Relaxed surfaces of Zn2SbN3 (Imm2)

Miller indices refer to the conventional cell with roughly a = 9.9 Å, b = 3.3 Å, c = 4.7 Å. A slab's termination, or an adsorbate's site, needn't be the most stable one. Unless it was free, the lattice is the bulk crystal's, which may come from another functional.

A (100) slab (6 N, 2 Sb and 4 Zn atoms), relaxed in r2SCAN+rVV10:
12
Lattice="3.3135 0 0 0 4.6458 0 0 0 22.7023" pbc="T T F"
N 1.657 3.463 7.212
Zn 0 4.393 7.37
N 0 1.155 8.837
Sb 1.657 2.354 8.831
N 1.657 3.414 10.507
Zn 0 4.552 10.598
Zn 1.657 2.229 12.104
N 0 1.091 12.195
Sb 0 0.031 13.871
N 1.657 3.478 13.865
Zn 1.657 2.07 15.332
N 0 1.14 15.49

A (100) slab with O added as an adsorbate (12 N, 1 O, 4 Sb and 8 Zn atoms), relaxed in r2SCAN+rVV10 with the first 14 atoms held:
25
Lattice="3.3135 4.6458 0 -3.3135 4.6458 0 0 0 22.7023" pbc="T T F"
N -1.657 3.463 5.962
N 1.657 3.463 5.962
Zn 0 4.393 6.12
Zn 0 9.039 6.12
N 0 1.155 7.587
Sb -1.657 2.354 7.581
Sb 1.657 2.354 7.581
N 0 5.801 7.587
N -1.657 3.414 9.257
N 1.657 3.414 9.257
Zn 0 4.552 9.348
Zn 0 9.198 9.348
Zn -1.657 6.875 10.854
Zn 1.657 6.875 10.854
N 0 1.122 10.886
N 0 5.703 11.025
Sb 0 0.009 12.536
N -1.669 3.507 12.46
N 1.669 3.507 12.46
Sb 0 4.668 12.82
N 0 6.237 14.121
N 0 0.995 14.215
Zn -1.49 2.314 14.198
Zn 1.49 2.314 14.198
O 0 3.63 14.582

A (100) slab with O added as an adsorbate (12 N, 1 O, 4 Sb and 8 Zn atoms), relaxed in r2SCAN+rVV10 with the first 14 atoms held:
25
Lattice="3.3135 4.6458 0 -3.3135 4.6458 0 0 0 22.7023" pbc="T T F"
N -1.657 3.463 5.962
N 1.657 3.463 5.962
Zn 0 4.393 6.12
Zn 0 9.039 6.12
N 0 1.155 7.587
Sb -1.657 2.354 7.581
Sb 1.657 2.354 7.581
N 0 5.801 7.587
N -1.657 3.414 9.257
N 1.657 3.414 9.257
Zn 0 4.552 9.348
Zn 0 9.198 9.348
Zn -1.657 6.875 10.854
Zn 1.657 6.875 10.854
N -0.005 1.096 10.947
N 0.004 5.734 10.957
N 1.654 3.429 12.591
N -1.624 3.468 12.593
Sb -3.301 4.659 12.602
Sb 0.033 4.686 12.642
Zn -1.483 6.81 14.183
Zn 1.583 6.966 14.243
N 0.133 5.764 14.279
N 0.399 0.67 14.468
O -0.006 2.001 14.966

A (100) slab with O added as an adsorbate (12 N, 1 O, 4 Sb and 8 Zn atoms), relaxed in r2SCAN+rVV10 with the first 14 atoms held:
25
Lattice="3.3135 4.6458 0 -3.3135 4.6458 0 0 0 22.7023" pbc="T T F"
N -1.657 3.463 5.962
N 1.657 3.463 5.962
Zn 0 4.393 6.12
Zn 0 9.039 6.12
N 0 1.155 7.587
Sb -1.657 2.354 7.581
Sb 1.657 2.354 7.581
N 0 5.801 7.587
N -1.657 3.414 9.257
N 1.657 3.414 9.257
Zn 0 4.552 9.348
Zn 0 9.198 9.348
Zn -1.657 6.875 10.854
Zn 1.657 6.875 10.854
N 0 1.093 10.938
N 0 5.721 10.963
Sb 0 0.014 12.589
N -1.647 3.471 12.591
N 1.647 3.471 12.591
Sb 0 4.785 12.715
N 0 1.118 14.229
Zn -1.718 6.83 14.156
Zn 1.719 6.83 14.156
N 0 6.935 15.208
O 0 6.843 16.411

A (100) slab (12 N, 4 Sb and 8 Zn atoms), relaxed in r2SCAN+rVV10 with the first 14 atoms held:
24
Lattice="3.3135 4.6458 0 -3.3135 4.6458 0 0 0 22.7023" pbc="T T F"
N -1.657 3.463 5.962
N 1.657 3.463 5.962
Zn 0 4.393 6.12
Zn 0 9.039 6.12
N 0 1.155 7.587
Sb -1.657 2.354 7.581
Sb 1.657 2.354 7.581
N 0 5.801 7.587
N -1.657 3.414 9.257
N 1.657 3.414 9.257
Zn 0 4.552 9.348
Zn 0 9.198 9.348
Zn -1.657 6.875 10.854
Zn 1.657 6.875 10.854
N 0 1.091 10.946
N 0 5.737 10.945
Sb 0 0.03 12.621
N -1.656 3.477 12.616
N 1.656 3.477 12.616
Sb 0 4.677 12.621
Zn -1.658 6.715 14.082
Zn 1.658 6.715 14.082
N 0 1.138 14.241
N 0 5.787 14.239

A (100) slab with S added as an adsorbate (12 N, 1 S, 4 Sb and 8 Zn atoms), relaxed in r2SCAN+rVV10 with the first 14 atoms held:
25
Lattice="3.3135 4.6458 0 -3.3135 4.6458 0 0 0 22.7023" pbc="T T F"
N -1.657 3.463 5.962
N 1.657 3.463 5.962
Zn 0 4.393 6.12
Zn 0 9.039 6.12
N 0 1.155 7.587
Sb -1.657 2.354 7.581
Sb 1.657 2.354 7.581
N 0 5.801 7.587
N -1.657 3.414 9.257
N 1.657 3.414 9.257
Zn 0 4.552 9.348
Zn 0 9.198 9.348
Zn -1.657 6.875 10.854
Zn 1.657 6.875 10.854
N 0 1.092 10.938
N 0 5.74 10.967
Sb 0 0.043 12.624
N -1.675 3.444 12.581
N 1.675 3.443 12.582
Sb 0 4.623 12.59
N 0 1.065 14.264
Zn -1.524 2.269 14.301
Zn 1.525 2.267 14.3
N 0 5.701 14.325
S 0 4.201 15.415

A (100) slab with S added as an adsorbate (12 N, 1 S, 4 Sb and 8 Zn atoms), relaxed in r2SCAN+rVV10 with the first 14 atoms held:
25
Lattice="3.3135 4.6458 0 -3.3135 4.6458 0 0 0 22.7023" pbc="T T F"
N -1.657 3.463 5.962
N 1.657 3.463 5.962
Zn 0 4.393 6.12
Zn 0 9.039 6.12
N 0 1.155 7.587
Sb -1.657 2.354 7.581
Sb 1.657 2.354 7.581
N 0 5.801 7.587
N -1.657 3.414 9.257
N 1.657 3.414 9.257
Zn 0 4.552 9.348
Zn 0 9.198 9.348
Zn -1.657 6.875 10.854
Zn 1.657 6.875 10.854
N 0 5.755 10.92
N 0 1.082 10.996
N -1.599 3.441 12.551
N 1.599 3.441 12.551
Sb 0 4.735 12.616
Sb 0 9.219 12.604
N 0 5.872 14.198
Zn -1.495 7.099 14.338
Zn 1.495 7.099 14.338
N 0 0.051 14.602
S 0 1.579 15.411

A (100) slab (12 N, 4 Sb and 8 Zn atoms), relaxed in HSE06+D4 with the first 14 atoms held:
24
Lattice="3.3135 4.6458 0 -3.3135 4.6458 0 0 0 22.7023" pbc="T T F"
N -1.657 3.463 5.962
N 1.657 3.463 5.962
Zn 0 4.393 6.12
Zn 0 9.039 6.12
N 0 1.155 7.587
Sb -1.657 2.354 7.581
Sb 1.657 2.354 7.581
N 0 5.801 7.587
N -1.657 3.414 9.257
N 1.657 3.414 9.257
Zn 0 4.552 9.348
Zn 0 9.198 9.348
Zn -1.657 6.875 10.854
Zn 1.657 6.875 10.854
N 0 1.09 10.946
N 0 5.736 10.946
Sb 0 0.035 12.6
N -1.657 3.505 12.599
N 1.657 3.505 12.599
Sb 0 4.681 12.6
Zn -1.657 6.73 14.059
Zn 1.657 6.73 14.059
N 0 1.147 14.197
N 0 5.792 14.197

A (100) slab with S added as an adsorbate (12 N, 1 S, 4 Sb and 8 Zn atoms), relaxed in HSE06+D4 with the first 14 atoms held:
25
Lattice="3.3135 4.6458 0 -3.3135 4.6458 0 0 0 22.7023" pbc="T T F"
N -1.657 3.463 5.962
N 1.657 3.463 5.962
Zn 0 4.393 6.12
Zn 0 9.039 6.12
N 0 1.155 7.587
Sb -1.657 2.354 7.581
Sb 1.657 2.354 7.581
N 0 5.801 7.587
N -1.657 3.414 9.257
N 1.657 3.414 9.257
Zn 0 4.552 9.348
Zn 0 9.198 9.348
Zn -1.657 6.875 10.854
Zn 1.657 6.875 10.854
N 0 1.094 10.936
N 0 5.736 10.974
Sb 0 0.051 12.599
N -1.677 3.474 12.566
N 1.677 3.474 12.566
Sb 0 4.621 12.575
N 0 1.078 14.217
Zn -1.534 2.263 14.264
Zn 1.534 2.263 14.264
N 0 5.704 14.28
S 0 4.225 15.368
